Relaxed structures: R-3c Zr3O(0001) on Fm-3m MgO(100)

3 cells of Zr3O(0001) on 10 of MgO(100), with [1-210] along [011]; the film is strained by +4.9% and +0.9% in the plane and −1.8% along its normal. The learned potential PET-MAD placed the film on the substrate, for up to three pairs of terminations. DFT then relaxed up to 6 Å on each side of the interface, with the rest of the substrate held and the rest of the film rigid, and the same atoms of each slab alone.

The strained slab of R-3c Zr3O(0001) alone (15 O and 45 Zr atoms), relaxed in r2SCAN+rVV10:
60
Lattice="-5.9181 0 0 -2.9591 -14.7953 0 0 0 25.6" pbc="T T F"
Zr -4.463 -13.977 7.34
Zr -7.512 -12.29 7.339
Zr -4.517 -10.653 7.317
Zr -7.422 -9.045 7.34
Zr -4.552 -7.358 7.339
Zr -1.558 -5.721 7.317
Zr -4.463 -4.113 7.34
Zr -1.594 -2.426 7.34
Zr -4.517 -0.789 7.317
O -3.561 -12.314 8.543
O -6.52 -7.382 8.543
O -3.561 -2.45 8.543
Zr -5.523 -12.347 9.728
Zr -2.564 -7.415 9.728
Zr -5.523 -2.483 9.728
Zr -8.459 -13.888 9.792
Zr -2.685 -10.645 9.764
Zr -5.5 -8.956 9.792
Zr -5.644 -5.713 9.764
Zr -2.541 -4.025 9.792
Zr -2.685 -0.781 9.765
O -6.509 -13.928 11.044
O -3.55 -8.997 11.044
O -6.509 -4.065 11.044
Zr -4.552 -13.957 12.309
Zr -7.395 -12.277 12.322
Zr -4.553 -10.597 12.344
Zr -7.511 -9.025 12.309
Zr -4.436 -7.345 12.322
Zr -1.594 -5.666 12.344
Zr -4.552 -4.093 12.309
Zr -1.477 -2.413 12.322
Zr -4.553 -0.734 12.344
O -6.508 -10.633 13.598
O -3.549 -5.701 13.598
O -0.59 -0.77 13.598
Zr -2.552 -10.682 14.837
Zr -5.511 -5.751 14.837
Zr -2.552 -0.819 14.837
Zr -8.61 -13.913 14.878
Zr -5.511 -12.226 14.882
Zr -5.651 -8.982 14.878
Zr -2.552 -7.294 14.882
Zr -2.692 -4.05 14.878
Zr -5.511 -2.362 14.882
O -3.567 -12.257 16.085
O -6.526 -7.326 16.085
O -3.567 -2.394 16.085
Zr -7.481 -12.327 17.308
Zr -4.44 -10.557 17.318
Zr -4.522 -7.396 17.308
Zr -1.481 -5.625 17.318
Zr -1.563 -2.464 17.308
Zr -4.44 -0.693 17.318
Zr -4.667 -13.868 17.356
Zr -7.626 -8.936 17.356
Zr -4.667 -4.005 17.356
O -6.522 -13.883 18.308
O -3.563 -8.951 18.308
O -6.522 -4.019 18.308

The interface (90 Mg, 105 O and 45 Zr atoms), relaxed in r2SCAN+rVV10:
240
Lattice="-5.9181 0 0 -2.9591 -14.7953 0 0 0 43.2" pbc="T T F"
O -7.4 -13.316 6.765
O -4.441 -13.316 6.765
Mg -5.921 -11.836 6.781
Mg -2.962 -11.836 6.781
O -7.4 -10.357 6.765
O -4.441 -10.357 6.765
Mg -5.921 -8.877 6.781
Mg -2.962 -8.877 6.781
O -4.441 -7.398 6.765
O -1.482 -7.398 6.765
Mg -5.921 -5.918 6.781
Mg -2.962 -5.918 6.781
O -4.441 -4.439 6.765
O -1.482 -4.439 6.765
Mg -5.921 -2.959 6.781
Mg -2.962 -2.959 6.781
O -4.441 -1.48 6.765
O -1.482 -1.48 6.765
Mg -2.962 0 6.781
Mg -0.003 0 6.781
Mg -7.4 -13.316 8.869
Mg -4.441 -13.316 8.869
O -5.921 -11.837 8.888
O -2.962 -11.837 8.888
Mg -7.4 -10.357 8.869
Mg -4.441 -10.357 8.869
O -5.921 -8.878 8.888
O -2.962 -8.878 8.888
Mg -4.441 -7.398 8.869
Mg -1.482 -7.398 8.869
O -5.921 -5.919 8.888
O -2.962 -5.919 8.888
Mg -4.441 -4.439 8.869
Mg -1.482 -4.439 8.869
O -5.921 -2.96 8.888
O -2.962 -2.96 8.888
Mg -4.441 -1.48 8.869
Mg -1.482 -1.48 8.869
O -2.962 -0.001 8.888
O -0.003 -0.001 8.888
O -7.4 -13.316 10.981
O -4.44 -13.316 10.981
Mg -5.92 -11.837 10.964
Mg -2.961 -11.837 10.964
O -7.399 -10.357 10.981
O -4.44 -10.357 10.981
Mg -5.92 -8.878 10.964
Mg -2.961 -8.878 10.964
O -4.44 -7.398 10.981
O -1.481 -7.398 10.981
Mg -5.92 -5.918 10.964
Mg -2.961 -5.918 10.964
O -4.44 -4.439 10.981
O -1.481 -4.439 10.981
Mg -5.92 -2.959 10.964
Mg -2.961 -2.959 10.964
O -4.44 -1.48 10.981
O -1.481 -1.48 10.981
Mg -2.961 0 10.964
Mg -0.002 0 10.964
Mg -7.398 -13.316 13.064
Mg -4.439 -13.316 13.064
O -5.918 -11.836 13.064
O -2.959 -11.836 13.064
Mg -7.398 -10.357 13.064
Mg -4.439 -10.357 13.064
O -5.918 -8.877 13.064
O -2.959 -8.877 13.064
Mg -4.439 -7.398 13.064
Mg -1.48 -7.398 13.064
O -5.918 -5.918 13.064
O -2.959 -5.918 13.064
Mg -4.439 -4.439 13.064
Mg -1.48 -4.439 13.064
O -5.918 -2.959 13.064
O -2.959 -2.959 13.064
Mg -4.439 -1.479 13.064
Mg -1.479 -1.479 13.064
O -2.959 0 13.064
O 0 0 13.064
O -7.398 -13.316 15.156
O -4.439 -13.316 15.156
Mg -5.918 -11.836 15.156
Mg -2.959 -11.836 15.156
O -7.398 -10.357 15.156
O -4.439 -10.357 15.156
Mg -5.918 -8.877 15.156
Mg -2.959 -8.877 15.156
O -4.439 -7.398 15.156
O -1.48 -7.398 15.156
Mg -5.918 -5.918 15.156
Mg -2.959 -5.918 15.156
O -4.439 -4.439 15.156
O -1.48 -4.439 15.156
Mg -5.918 -2.959 15.156
Mg -2.959 -2.959 15.156
O -4.439 -1.479 15.156
O -1.479 -1.479 15.156
Mg -2.959 0 15.156
Mg 0 0 15.156
Mg -7.398 -13.316 17.248
Mg -4.439 -13.316 17.248
O -5.918 -11.836 17.248
O -2.959 -11.836 17.248
Mg -7.398 -10.357 17.248
Mg -4.439 -10.357 17.248
O -5.918 -8.877 17.248
O -2.959 -8.877 17.248
Mg -4.439 -7.398 17.248
Mg -1.48 -7.398 17.248
O -5.918 -5.918 17.248
O -2.959 -5.918 17.248
Mg -4.439 -4.439 17.248
Mg -1.48 -4.439 17.248
O -5.918 -2.959 17.248
O -2.959 -2.959 17.248
Mg -4.439 -1.479 17.248
Mg -1.479 -1.479 17.248
O -2.959 0 17.248
O 0 0 17.248
O -4.436 -13.321 19.35
Mg -5.91 -11.837 19.348
Mg -2.96 -11.835 19.348
O -4.436 -10.353 19.341
Mg -5.913 -8.879 19.348
Mg -2.958 -8.879 19.349
O -4.438 -7.403 19.342
Mg -5.912 -5.921 19.345
Mg -2.965 -5.923 19.345
O -4.439 -4.434 19.346
O -1.48 -4.44 19.348
Mg -5.916 -2.953 19.349
Mg -2.962 -2.952 19.347
O -7.396 -13.314 19.351
O -7.393 -10.353 19.356
O -7.395 -7.401 19.357
O -4.438 -1.475 19.351
O -1.479 -1.483 19.353
Mg -2.956 -0.001 19.353
Mg 0 -0.003 19.351
Mg -7.396 -13.306 21.435
O -5.888 -11.831 21.443
O -2.975 -11.822 21.438
Mg -4.433 -10.365 21.442
Mg -4.437 -7.393 21.45
O -5.89 -5.921 21.442
O -2.989 -5.93 21.435
Mg -1.487 -4.451 21.416
Mg -4.437 -4.431 21.444
Mg -4.427 -13.325 21.463
Mg -7.386 -10.362 21.46
O -5.889 -8.88 21.469
O -2.973 -8.88 21.464
Mg -7.392 -7.399 21.456
O -5.909 -2.955 21.461
O -2.974 -2.947 21.452
Mg -4.439 -1.472 21.47
Mg -1.48 -1.476 21.467
O -2.95 -0.004 21.465
O -0.003 -0.013 21.458
O -7.411 -13.253 23.432
O -1.514 -4.499 23.386
Mg -5.913 -11.848 23.548
O -7.378 -10.357 23.537
Mg -2.927 -8.883 23.543
O -7.382 -7.412 23.52
Mg -5.949 -5.921 23.547
Mg -8.841 -14.79 23.581
Mg -5.945 -14.75 23.589
O -4.4 -13.345 23.627
Mg -2.929 -11.857 23.553
Mg -5.911 -8.877 23.58
Mg -2.931 -5.906 23.552
Mg -5.976 -2.991 23.56
Mg -2.925 -2.951 23.55
O -4.437 -1.466 23.646
O -1.484 -1.5 23.641
O -4.436 -10.406 23.692
O -4.443 -7.345 23.672
O -4.423 -4.383 23.697
O -6.224 -14.092 25.528
O -3.165 -8.881 25.492
O -6.335 -3.748 25.49
Zr -4.423 -4.115 26.078
Zr -4.394 -10.441 26.203
Zr -4.229 -7.211 26.186
Zr -4.342 -13.775 26.263
Zr -7.165 -12.37 26.429
Zr -7.305 -8.836 26.447
Zr -1.45 -5.359 26.452
Zr -1.301 -2.214 26.474
Zr -4.33 -0.759 26.501
O -6.288 -10.524 27.575
O -3.471 -5.551 27.622
O -0.424 -0.619 27.714
Zr -2.346 -10.552 28.835
Zr -5.358 -5.599 28.818
Zr -2.572 -3.878 28.848
Zr -8.406 -13.789 28.892
Zr -5.297 -12.068 28.891
Zr -5.437 -8.855 28.896
Zr -2.411 -7.15 28.881
Zr -2.376 -0.614 28.921
Zr -5.379 -2.254 28.991
O -6.367 -7.189 30.14
O -3.358 -12.116 30.152
O -3.379 -2.243 30.177
Zr -4.384 -13.72 31.437
Zr -7.341 -12.147 31.402
Zr -4.266 -10.468 31.415
Zr -7.343 -8.788 31.437
Zr -4.382 -7.215 31.402
Zr -1.307 -5.536 31.415
Zr -4.384 -3.856 31.437
Zr -1.423 -2.284 31.402
Zr -4.266 -0.604 31.415
O -6.343 -13.743 32.702
O -3.385 -8.812 32.702
O -6.343 -3.88 32.702
Zr -8.305 -13.794 33.935
Zr -5.346 -8.862 33.935
Zr -2.387 -3.93 33.935
Zr -5.475 -12.081 33.953
Zr -2.387 -10.403 34.009
Zr -2.516 -7.15 33.953
Zr -5.346 -5.471 34.009
Zr -5.475 -2.218 33.953
Zr -2.387 -0.539 34.009
O -6.359 -10.433 35.184
O -3.4 -5.501 35.184
O -0.441 -0.569 35.184
Zr -4.319 -13.71 36.432
Zr -7.267 -12.129 36.442
Zr -4.45 -10.444 36.443
Zr -7.278 -8.778 36.432
Zr -4.308 -7.198 36.442
Zr -1.491 -5.512 36.443
Zr -4.319 -3.846 36.432
Zr -1.349 -2.266 36.442
Zr -4.45 -0.58 36.443

The strained slab of R-3c Zr3O(0001) alone (15 O and 45 Zr atoms), relaxed in r2SCAN+rVV10:
60
Lattice="-5.9181 0 0 -2.9591 -14.7953 0 0 0 25.6" pbc="T T F"
O -6.285 -13.814 7.293
O -3.325 -8.882 7.294
O -6.285 -3.95 7.293
Zr -4.433 -13.838 8.217
Zr -7.391 -8.906 8.217
Zr -4.433 -3.975 8.217
Zr -7.145 -12.193 8.273
Zr -4.302 -10.432 8.288
Zr -4.186 -7.261 8.272
Zr -1.344 -5.5 8.288
Zr -1.227 -2.329 8.272
Zr -4.303 -0.568 8.289
O -6.3 -10.5 9.502
O -3.342 -5.569 9.502
O -0.383 -0.636 9.502
Zr -8.373 -13.772 10.713
Zr -2.329 -10.52 10.719
Zr -5.414 -8.84 10.713
Zr -5.288 -5.589 10.719
Zr -2.455 -3.908 10.713
Zr -2.329 -0.657 10.719
Zr -5.292 -12.096 10.761
Zr -2.333 -7.164 10.761
Zr -5.292 -2.232 10.761
O -3.323 -12.126 12.007
O -6.282 -7.194 12.007
O -3.323 -2.262 12.007
Zr -4.327 -13.729 13.298
Zr -7.285 -12.156 13.263
Zr -4.21 -10.477 13.275
Zr -7.286 -8.797 13.298
Zr -4.326 -7.224 13.263
Zr -1.25 -5.545 13.275
Zr -4.327 -3.865 13.298
Zr -1.367 -2.293 13.263
Zr -4.21 -0.613 13.275
O -6.287 -13.752 14.562
O -3.328 -8.821 14.562
O -6.287 -3.889 14.562
Zr -8.248 -13.803 15.796
Zr -5.419 -12.09 15.813
Zr -5.289 -8.871 15.796
Zr -2.46 -7.159 15.813
Zr -2.33 -3.939 15.796
Zr -5.419 -2.227 15.813
Zr -2.33 -10.412 15.87
Zr -5.289 -5.48 15.87
Zr -2.33 -0.548 15.87
O -6.302 -10.442 17.045
O -3.343 -5.51 17.045
O -0.384 -0.578 17.045
Zr -4.263 -13.719 18.293
Zr -7.21 -12.138 18.303
Zr -4.393 -10.453 18.304
Zr -7.222 -8.787 18.293
Zr -4.252 -7.207 18.303
Zr -1.434 -5.521 18.304
Zr -4.263 -3.855 18.293
Zr -1.292 -2.275 18.303
Zr -4.393 -0.589 18.304
